Relaxed structures from a DFT study of interstitial H in amorphous In-Zn oxide (In:Zn = 5:1)

They can include metastable forms and reference structures, such as a clean host or a free molecule. Learned potentials proposed many of the starting structures, and made any amorphous part.

A periodic cell (HIn60O102Zn12, charge -1), relaxed in r2SCAN:
175
Lattice="13.2983 0 0 0 13.2983 0 0 0 13.2983" pbc="T T T"
O 5.958 11.259 0.002
Zn 6.335 13.169 0.211
In 12.537 5.356 0.261
In 13.12 12.035 0.321
O 10.997 6.823 0.366
In 7.887 10.429 0.385
O 0.528 3.741 0.548
In 6.817 5.458 0.502
In 4.311 7.602 0.516
O 8.545 8.341 0.529
O 0.799 0.726 0.557
In 10.741 8.93 0.706
O 3.273 2.71 0.812
O 0.651 6.81 0.9
O 3.295 12.319 0.884
In 10.28 12.977 0.857
O 2.903 8.97 1.138
O 12.821 9.397 1.193
O 9.924 10.834 1.177
O 3.342 5.623 1.479
Zn 10.486 3.403 1.673
O 6.129 0.978 1.782
O 11.536 1.485 1.757
O 5.947 7.168 1.756
In 5.095 2.711 1.945
O 8.582 5.748 1.916
H 12.907 8.716 1.909
In 1.878 3.763 2.134
O 6.058 4.529 2.301
O 11.682 4.803 2.337
Zn 10.466 6.34 2.423
O 8.947 2.705 2.542
O 0.877 11.807 2.45
In 7.88 7.83 2.552
O 7.596 10 2.602
In 0.154 0.575 2.652
In 1.463 7.18 2.706
Zn 2.863 11.902 2.719
O 9.337 12.993 2.797
Zn 4.769 5.983 2.93
O 10.158 8.325 2.85
In 7.579 0.998 3.194
Zn 13.182 10.388 3.174
O 0.863 2.367 3.349
In 9.567 10.763 3.256
O 3.608 3.151 3.449
In 7.836 4.374 3.409
O 1.124 5.244 3.555
O 0.064 8.474 3.603
In 10.524 1.38 3.696
O 3.142 7.398 3.828
O 4.204 10.944 3.833
O 2.949 0.065 3.976
O 12.043 13.271 4.012
O 11.479 10.441 4.183
O 6.506 2.673 4.277
In 12.417 4.6 4.338
O 7.619 6.679 4.335
In 6.48 10.608 4.346
O 6.629 12.743 4.358
O 10.995 6.191 4.61
In 11.505 8.284 4.731
In 2.282 1.826 4.809
O 5.737 8.752 4.754
In 3.708 9.159 4.79
O 8.796 1.339 4.923
O 11.382 2.88 4.867
O 4.734 5.528 4.851
In 2.563 5.511 5.086
O 8.554 10.893 5.113
In 4.634 12.848 5.103
In 4.8 3.442 5.222
O 8.478 4.321 5.338
Zn 6.045 6.986 5.44
In 11.925 12.009 5.599
In 9.136 6.197 5.761
O 4.205 1.433 5.941
In 8.358 12.894 5.913
O 2.679 3.637 6.021
O 9.784 8.232 6.046
O 0.75 1.321 6.199
O 0.04 4.781 6.23
In 7.614 2.66 6.251
O 10.588 0.132 6.519
O 0.399 11.427 6.487
O 5.409 11.465 6.475
O 2.087 6.741 6.569
O 12.477 8.156 6.729
In 11.055 2.177 6.769
O 3.252 9.322 6.772
Zn 9.158 10.004 6.833
O 11.033 10.768 7.139
O 7.072 0.833 7.162
O 5.691 3.573 7.191
In 0.944 3.167 7.319
O 5.638 7.091 7.342
O 9.26 2.871 7.502
In 0.204 6.464 7.477
In 1.064 13.136 7.615
O 8.537 11.775 7.698
In 12.867 9.942 7.81
O 8.946 6.152 7.901
In 3.453 7.493 7.878
In 4.46 1.823 7.964
In 10.438 7.656 8.024
In 4.069 10.755 8.071
O 12.309 2.757 8.242
In 6.644 12.322 8.29
O 2.273 1.77 8.447
In 10.467 12.399 8.413
In 5.785 5.259 8.53
Zn 6.84 8.41 8.511
O 8.701 8.995 8.53
O 2.426 11.952 8.623
O 4.745 13.115 8.573
O 11.87 6.167 8.846
O 12.58 12.992 8.762
O 6.013 10.258 8.95
O 1.382 7.233 9.081
O 1.004 4.255 9.194
O 11.449 8.97 9.337
In 8.878 2.633 9.444
O 3.959 5.943 9.367
O 3.74 8.896 9.47
O 0.563 10.316 9.582
O 10.001 0.856 9.662
O 7.158 4.071 9.711
In 12.165 4.169 9.812
O 6.637 6.929 9.85
O 4.782 2.295 9.978
In 8.501 5.77 9.997
O 10.076 4.156 10.293
In 1.818 2.475 10.362
In 1.839 8.843 10.358
In 9.534 9.582 10.432
O 10.177 11.639 10.363
O 6.86 12.701 10.434
In 1.77 5.726 10.526
In 4.652 0.204 10.608
In 12.014 0.478 10.579
In 1.828 11.883 10.622
O 9.719 7.263 10.822
In 11.847 7.317 10.775
In 4.753 7.389 10.805
O 13.055 2.296 11.041
Zn 12.402 10.314 11.022
In 6.048 10.639 11.063
O 4.075 11.541 11.088
O 2.474 0.61 11.231
In 8.823 13.145 11.211
O 8.231 2.103 11.444
In 6.236 2.753 11.384
O 2.61 4.054 11.447
O 12.907 5.54 11.39
O 0.078 8.464 11.507
O 13.192 12.156 11.492
O 7.921 10.061 11.608
O 2.656 7.275 11.759
O 10.969 9.43 11.998
Zn 9.435 3.637 12.136
O 1.938 10.307 12.138
O 4.984 8.977 12.222
O 8.255 5.245 12.273
O 11.01 0.694 12.416
O 5.116 1 12.466
O 5.137 6.147 12.523
Zn 9.252 6.859 12.742
In 3.798 4.528 12.993
O 11.038 3.699 13.141
In 3.839 10.64 13.11
In 12.573 2.163 13.174
O 5.76 3.652 13.161
In 1.195 8.545 13.216
O 8.343 12.748 13.211
In 2.941 0.825 13.289

A periodic cell (HIn60O102Zn12, charge -1), relaxed in HSE06:
175
Lattice="13.2983 0 0 0 13.2983 0 0 0 13.2983" pbc="T T T"
O 5.978 11.248 0
Zn 6.346 13.164 0.209
In 12.547 5.372 0.268
In 13.004 12.114 0.28
O 11.012 6.836 0.382
In 7.879 10.395 0.371
O 0.789 0.729 0.546
In 6.817 5.444 0.5
In 4.347 7.614 0.517
O 8.546 8.33 0.532
O 0.522 3.756 0.574
In 10.738 8.943 0.702
O 3.273 2.684 0.792
O 0.665 6.829 0.919
O 3.317 12.312 0.879
In 10.253 12.976 0.855
O 2.949 8.987 1.082
O 12.822 9.384 1.186
O 9.876 10.824 1.179
O 3.352 5.565 1.476
Zn 10.53 3.401 1.701
O 6.174 1.002 1.771
O 11.541 1.502 1.779
O 5.954 7.133 1.754
In 5.089 2.694 1.909
O 8.577 5.743 1.937
H 12.896 8.685 1.872
In 1.893 3.741 2.14
O 6.099 4.477 2.281
O 11.694 4.829 2.365
Zn 10.464 6.351 2.416
O 0.883 11.825 2.501
In 0.135 0.55 2.647
O 8.971 2.709 2.57
In 7.889 7.814 2.553
O 7.583 9.973 2.598
Zn 2.866 11.918 2.729
In 1.382 7.162 2.762
O 10.152 8.328 2.849
O 9.329 12.998 2.785
Zn 4.775 5.896 2.889
Zn 13.134 10.394 3.121
In 7.582 1.005 3.21
O 0.921 2.304 3.322
In 9.54 10.767 3.251
O 3.642 3.135 3.428
In 7.854 4.355 3.417
O 1.121 5.217 3.571
O 0.01 8.476 3.608
In 10.526 1.378 3.701
O 3.064 7.424 3.85
O 4.211 10.929 3.837
O 3.006 0.064 4
O 12.04 13.292 4.04
O 11.445 10.458 4.176
O 6.52 2.67 4.307
O 7.628 6.708 4.349
In 6.456 10.604 4.302
O 6.621 12.73 4.347
In 12.391 4.621 4.372
O 10.985 6.205 4.64
In 11.481 8.3 4.737
In 2.298 1.808 4.811
O 4.72 5.521 4.814
O 5.72 8.77 4.777
In 3.699 9.162 4.789
O 8.805 1.319 4.923
O 11.384 2.882 4.876
In 2.567 5.517 5.083
O 8.528 10.896 5.101
In 4.657 12.866 5.131
In 4.798 3.437 5.216
O 8.443 4.34 5.357
Zn 6.027 6.989 5.425
In 11.91 12.007 5.599
In 9.127 6.208 5.768
In 8.347 12.885 5.907
O 4.213 1.449 5.957
O 2.668 3.635 5.986
O 9.79 8.239 6.063
O 0.797 1.321 6.226
O 0.038 4.795 6.242
In 7.608 2.65 6.251
O 10.596 0.137 6.533
O 0.369 11.44 6.506
O 5.372 11.486 6.506
O 2.112 6.692 6.606
O 12.486 8.17 6.731
In 11.043 2.179 6.768
O 3.257 9.305 6.77
Zn 9.152 10.017 6.84
O 7.06 0.813 7.118
O 11.027 10.784 7.15
O 5.674 3.582 7.193
In 0.951 3.176 7.317
O 5.638 7.069 7.339
O 9.242 2.828 7.509
In 0.208 6.482 7.472
In 1.048 13.127 7.626
O 8.522 11.793 7.694
In 12.851 9.949 7.811
O 8.973 6.16 7.904
In 3.473 7.483 7.879
In 4.441 1.847 7.977
In 10.439 7.667 8.027
In 4.05 10.739 8.066
O 12.301 2.788 8.216
In 6.616 12.329 8.27
In 10.457 12.415 8.412
O 2.282 1.81 8.468
In 5.789 5.257 8.534
Zn 6.837 8.416 8.526
O 8.703 8.999 8.543
O 2.429 11.963 8.631
O 4.745 13.158 8.586
O 11.881 6.179 8.841
O 12.571 13.013 8.774
O 5.99 10.266 8.949
O 1.372 7.215 9.089
O 0.995 4.25 9.201
O 11.445 8.966 9.342
O 3.977 5.944 9.37
In 8.902 2.653 9.456
O 3.732 8.878 9.461
O 0.574 10.295 9.562
O 10.006 0.863 9.69
O 7.182 4.096 9.701
In 12.173 4.183 9.794
O 6.634 6.931 9.852
O 4.814 2.306 9.982
In 8.504 5.788 9.99
O 10.092 4.169 10.29
In 1.835 8.823 10.347
O 10.137 11.643 10.338
In 1.805 2.477 10.373
In 9.539 9.587 10.437
O 6.856 12.691 10.41
In 1.766 5.718 10.52
In 4.651 0.218 10.609
In 12.021 0.484 10.587
In 1.841 11.867 10.624
O 9.74 7.252 10.824
In 11.863 7.31 10.753
In 4.746 7.383 10.807
O 13.06 2.296 11.041
Zn 12.43 10.285 11.026
In 6.053 10.646 11.052
O 4.094 11.557 11.095
O 2.476 0.608 11.233
In 8.796 13.127 11.173
O 8.235 2.12 11.43
In 6.249 2.746 11.383
O 2.601 4.056 11.447
O 12.9 5.542 11.392
O 0.075 8.456 11.518
O 13.208 12.139 11.477
O 7.915 10.05 11.599
O 2.646 7.261 11.741
O 10.96 9.456 12.004
Zn 9.451 3.663 12.136
O 1.977 10.268 12.082
O 4.999 8.974 12.205
O 8.256 5.256 12.288
O 11.099 0.686 12.451
O 5.133 0.995 12.457
O 5.125 6.152 12.533
Zn 9.273 6.86 12.741
In 3.793 4.522 12.982
O 5.747 3.662 13.133
In 3.849 10.64 13.091
In 12.584 2.184 13.182
O 11.046 3.71 13.159
In 1.224 8.539 13.207
O 8.363 12.77 13.17
In 2.923 0.802 13.287
